Relaxed structures: Cs2PbCl2At2

Hydrostatic pressure was applied to Cs2PbCl2At2. The atoms and the lattice relaxed at each pressure.

Cs2PbCl2At2 (I4/mmm), relaxed in rSCAN (VASP):
{"group": "I4/mmm", "cell": {"a": 5.715, "c": 19.481}, "sites": [["At", "4e", 0, 0, 0.1685], ["Cl", "4c", 0, 0.5, 0], ["Cs", "4e", 0, 0, 0.3742], ["Pb", "2a", 0, 0, 0]]}

Cs2PbCl2At2 (I4/mmm), relaxed in HSE12s (our DFT code):
{"group": "I4/mmm", "cell": {"a": 5.736, "c": 19.659}, "sites": [["At", "4e", 0, 0, 0.1672], ["Cl", "4c", 0, 0.5, 0], ["Cs", "4e", 0, 0, 0.3728], ["Pb", "2a", 0, 0, 0]]}

Cs2PbCl2At2 (I4/mmm), at 1.5 GPa, relaxed in r2SCAN (our DFT code):
{"group": "I4/mmm", "cell": {"a": 5.6, "c": 18.768}, "sites": [["At", "4e", 0, 0, 0.1733], ["Cl", "4c", 0, 0.5, 0], ["Cs", "4e", 0, 0, 0.3748], ["Pb", "2a", 0, 0, 0]]}

Cs2PbCl2At2 (I4/mmm), at 1.5 GPa, relaxed in PBEsol (our DFT code):
{"group": "I4/mmm", "cell": {"a": 5.53, "c": 18.421}, "sites": [["At", "4e", 0, 0, 0.1744], ["Cl", "4c", 0, 0.5, 0], ["Cs", "4e", 0, 0, 0.3751], ["Pb", "2a", 0, 0, 0]]}

Cs2PbCl2At2 (I4/mmm), at 1.5 GPa, relaxed in BEEF-vdW (VASP):
{"group": "I4/mmm", "cell": {"a": 5.695, "c": 19.189}, "sites": [["At", "4e", 0, 0, 0.1722], ["Cl", "4c", 0, 0.5, 0], ["Cs", "4e", 0, 0, 0.3733], ["Pb", "2a", 0, 0, 0]]}

Cs2PbCl2At2 (I4/mmm), at 1.5 GPa, relaxed in rSCAN (VASP):
{"group": "I4/mmm", "cell": {"a": 5.586, "c": 18.749}, "sites": [["At", "4e", 0, 0, 0.1731], ["Cl", "4c", 0, 0.5, 0], ["Cs", "4e", 0, 0, 0.3751], ["Pb", "2a", 0, 0, 0]]}

Cs2PbCl2At2 (I4/mmm), at 1.5 GPa, relaxed in HSE12s (our DFT code):
{"group": "I4/mmm", "cell": {"a": 5.598, "c": 18.827}, "sites": [["At", "4e", 0, 0, 0.1724], ["Cl", "4c", 0, 0.5, 0], ["Cs", "4e", 0, 0, 0.3734], ["Pb", "2a", 0, 0, 0]]}

Cs2PbCl2At2 (I4/mmm), at 1.5 GPa, relaxed in HSE06 (VASP):
{"group": "I4/mmm", "cell": {"a": 5.607, "c": 18.859}, "sites": [["At", "4e", 0, 0, 0.1722], ["Cl", "4c", 0, 0.5, 0], ["Cs", "4e", 0, 0, 0.3729], ["Pb", "2a", 0, 0, 0]]}

Cs2PbCl2At2 (I4/mmm), at 1.5 GPa, relaxed in LDA (CP2K):
{"group": "I4/mmm", "cell": {"a": 5.437, "c": 18.194}, "sites": [["At", "4e", 0, 0, 0.1745], ["Cl", "4c", 0, 0.5, 0], ["Cs", "4e", 0, 0, 0.3761], ["Pb", "2a", 0, 0, 0]]}

Cs2PbCl2At2 (I4/mmm), at 3 GPa, relaxed in r2SCAN (our DFT code):
{"group": "I4/mmm", "cell": {"a": 5.504, "c": 18.324}, "sites": [["At", "4e", 0, 0, 0.1757], ["Cl", "4c", 0, 0.5, 0], ["Cs", "4e", 0, 0, 0.3759], ["Pb", "2a", 0, 0, 0]]}

Cs2PbCl2At2 (I4/mmm), at 3 GPa, relaxed in PBEsol (our DFT code):
{"group": "I4/mmm", "cell": {"a": 5.437, "c": 17.991}, "sites": [["At", "4e", 0, 0, 0.1769], ["Cl", "4c", 0, 0.5, 0], ["Cs", "4e", 0, 0, 0.3764], ["Pb", "2a", 0, 0, 0]]}

Cs2PbCl2At2 (I4/mmm), at 3 GPa, relaxed in BEEF-vdW (VASP):
{"group": "I4/mmm", "cell": {"a": 5.581, "c": 18.641}, "sites": [["At", "4e", 0, 0, 0.1751], ["Cl", "4c", 0, 0.5, 0], ["Cs", "4e", 0, 0, 0.3746], ["Pb", "2a", 0, 0, 0]]}

Cs2PbCl2At2 (I4/mmm), at 3 GPa, relaxed in rSCAN (VASP):
{"group": "I4/mmm", "cell": {"a": 5.493, "c": 18.305}, "sites": [["At", "4e", 0, 0, 0.1756], ["Cl", "4c", 0, 0.5, 0], ["Cs", "4e", 0, 0, 0.3761], ["Pb", "2a", 0, 0, 0]]}

Cs2PbCl2At2 (I4/mmm), at 3 GPa, relaxed in HSE12s (our DFT code):
{"group": "I4/mmm", "cell": {"a": 5.499, "c": 18.345}, "sites": [["At", "4e", 0, 0, 0.1752], ["Cl", "4c", 0, 0.5, 0], ["Cs", "4e", 0, 0, 0.3747], ["Pb", "2a", 0, 0, 0]]}

Cs2PbCl2At2 (I4/mmm), at 3 GPa, relaxed in HSE06 (VASP):
{"group": "I4/mmm", "cell": {"a": 5.506, "c": 18.375}, "sites": [["At", "4e", 0, 0, 0.1749], ["Cl", "4c", 0, 0.5, 0], ["Cs", "4e", 0, 0, 0.3742], ["Pb", "2a", 0, 0, 0]]}

Cs2PbCl2At2 (I4/mmm), at 3 GPa, relaxed in LDA (CP2K):
{"group": "I4/mmm", "cell": {"a": 5.357, "c": 17.847}, "sites": [["At", "4e", 0, 0, 0.1765], ["Cl", "4c", 0, 0.5, 0], ["Cs", "4e", 0, 0, 0.3768], ["Pb", "2a", 0, 0, 0]]}

Cs2PbCl2At2 (I4/mmm), at 6 GPa, relaxed in r2SCAN (our DFT code):
{"group": "I4/mmm", "cell": {"a": 5.363, "c": 17.734}, "sites": [["At", "4e", 0, 0, 0.1787], ["Cl", "4c", 0, 0.5, 0], ["Cs", "4e", 0, 0, 0.3775], ["Pb", "2a", 0, 0, 0]]}

Cs2PbCl2At2 (I4/mmm), at 6 GPa, relaxed in PBEsol (our DFT code):
{"group": "I4/mmm", "cell": {"a": 5.301, "c": 17.419}, "sites": [["At", "4e", 0, 0, 0.1799], ["Cl", "4c", 0, 0.5, 0], ["Cs", "4e", 0, 0, 0.3782], ["Pb", "2a", 0, 0, 0]]}

Cs2PbCl2At2 (I4/mmm), at 6 GPa, relaxed in BEEF-vdW (VASP):
{"group": "I4/mmm", "cell": {"a": 5.418, "c": 17.932}, "sites": [["At", "4e", 0, 0, 0.1787], ["Cl", "4c", 0, 0.5, 0], ["Cs", "4e", 0, 0, 0.3769], ["Pb", "2a", 0, 0, 0]]}

Cs2PbCl2At2 (I4/mmm), at 6 GPa, relaxed in rSCAN (VASP):
{"group": "I4/mmm", "cell": {"a": 5.357, "c": 17.715}, "sites": [["At", "4e", 0, 0, 0.1786], ["Cl", "4c", 0, 0.5, 0], ["Cs", "4e", 0, 0, 0.3776], ["Pb", "2a", 0, 0, 0]]}

Cs2PbCl2At2 (I4/mmm), at 6 GPa, relaxed in HSE12s (our DFT code):
{"group": "I4/mmm", "cell": {"a": 5.354, "c": 17.722}, "sites": [["At", "4e", 0, 0, 0.1784], ["Cl", "4c", 0, 0.5, 0], ["Cs", "4e", 0, 0, 0.3766], ["Pb", "2a", 0, 0, 0]]}

Cs2PbCl2At2 (I4/mmm), at 6 GPa, relaxed in HSE06 (VASP):
{"group": "I4/mmm", "cell": {"a": 5.358, "c": 17.737}, "sites": [["At", "4e", 0, 0, 0.1782], ["Cl", "4c", 0, 0.5, 0], ["Cs", "4e", 0, 0, 0.3762], ["Pb", "2a", 0, 0, 0]]}

Cs2PbCl2At2 (I4/mmm), at 6 GPa, relaxed in LDA (CP2K):
{"group": "I4/mmm", "cell": {"a": 5.236, "c": 17.356}, "sites": [["At", "4e", 0, 0, 0.1789], ["Cl", "4c", 0, 0.5, 0], ["Cs", "4e", 0, 0, 0.3781], ["Pb", "2a", 0, 0, 0]]}
